Relaxed structures: Fm-3m MgO(100) on Fm-3m CrN(100)

2 cells of MgO(100) on 1 of CrN(100), with [011] along [011]; the film is strained by +0.9% and −2.6% in the plane and +0.7% along its normal. The learned potential PET-MAD placed the film on the substrate, for up to three pairs of terminations. DFT then relaxed up to 6 Å on each side of the interface, with the rest of the substrate held and the rest of the film rigid, and the same atoms of each slab alone.

The interface (22 Cr, 18 Mg, 22 N and 18 O atoms), relaxed in r2SCAN+rVV10:
80
Lattice="2.9853 0 0 0 5.7655 0 0 0 53.76" pbc="T T F"
N 1.493 0.397 7.059
Cr 0 1.839 7.059
N 1.493 3.28 7.059
Cr 0 4.721 7.059
Cr 1.493 0.502 9.132
N 0 1.943 9.132
Cr 1.493 3.385 9.132
N 0 4.826 9.132
N 1.493 0.606 11.204
Cr 0 2.048 11.204
N 1.493 3.489 11.204
Cr 0 4.93 11.204
Cr 1.493 0.711 13.277
N 0 2.152 13.277
Cr 1.493 3.593 13.277
N 0 5.035 13.277
N 1.493 0.815 15.349
Cr 0 2.256 15.349
N 1.493 3.698 15.349
Cr 0 5.139 15.349
Cr 1.493 0.919 17.421
N 0 2.361 17.421
Cr 1.493 3.802 17.421
N 0 5.244 17.421
N 1.493 1.024 19.494
Cr 0 2.465 19.494
N 1.493 3.906 19.494
Cr 0 5.348 19.494
Cr 1.493 1.128 21.566
N 0 2.57 21.566
Cr 1.493 4.011 21.566
N 0 5.452 21.566
N 1.493 1.231 23.624
Cr 0 2.672 23.628
N 1.493 4.114 23.624
Cr 0 5.554 23.628
Cr 1.493 1.337 25.698
N 0 2.772 25.708
Cr 1.493 4.22 25.698
N 0 5.655 25.708
Cr 0.001 0.015 27.736
N 1.493 1.445 27.742
Cr 0.001 2.897 27.736
N 1.493 4.328 27.742
Mg 1.494 1.44 29.865
O 0.001 2.881 29.88
Mg 1.494 4.323 29.865
O 0.001 5.764 29.88
O 1.494 1.439 31.984
Mg 0.001 2.88 31.986
O 1.494 4.322 31.984
Mg 0.001 5.763 31.986
Mg 1.494 1.438 34.095
O 0.001 2.879 34.095
Mg 1.494 4.321 34.095
O 0.001 5.762 34.095
O 1.494 1.437 36.205
Mg 0.002 2.878 36.205
O 1.494 4.32 36.205
Mg 0.002 5.761 36.205
Mg 1.494 1.437 38.312
O 0.002 2.878 38.312
Mg 1.494 4.32 38.312
O 0.002 5.761 38.312
O 1.494 1.437 40.418
Mg 0.002 2.878 40.418
O 1.494 4.32 40.418
Mg 0.002 5.761 40.418
Mg 1.492 1.437 42.527
O 0 2.878 42.509
Mg 1.492 4.319 42.527
O 0 5.761 42.509
O 1.492 1.437 44.611
Mg 2.984 2.878 44.63
O 1.492 4.319 44.611
Mg 2.984 5.761 44.63
Mg 1.491 1.437 46.727
O 2.985 2.878 46.741
Mg 1.491 4.32 46.727
O 2.985 5.761 46.741

The strained slab of Fm-3m MgO(100) alone (18 Mg and 18 O atoms), relaxed in r2SCAN+rVV10:
36
Lattice="2.9853 0 0 0 5.7655 0 0 0 30.24" pbc="T T F"
Mg 1.498 1.431 6.698
O 0.005 2.872 6.658
Mg 1.498 4.313 6.698
O 0.005 5.755 6.658
O 1.498 1.431 8.795
Mg 0.005 2.872 8.788
O 1.498 4.313 8.795
Mg 0.005 5.755 8.788
Mg 1.498 1.431 10.904
O 0.005 2.872 10.903
Mg 1.498 4.313 10.904
O 0.005 5.755 10.903
O 1.498 1.431 13.014
Mg 0.005 2.872 13.014
O 1.498 4.313 13.014
Mg 0.005 5.755 13.014
Mg 1.498 1.431 15.12
O 0.005 2.872 15.12
Mg 1.498 4.313 15.12
O 0.005 5.755 15.12
O 1.498 1.431 17.227
Mg 0.005 2.872 17.227
O 1.498 4.313 17.227
Mg 0.005 5.755 17.227
Mg 1.496 1.43 19.336
O 0.004 2.872 19.317
Mg 1.496 4.313 19.336
O 0.004 5.755 19.317
O 1.495 1.43 21.419
Mg 0.003 2.872 21.438
O 1.495 4.313 21.419
Mg 0.003 5.755 21.438
Mg 1.495 1.431 23.535
O 0.003 2.872 23.549
Mg 1.495 4.313 23.535
O 0.003 5.755 23.549
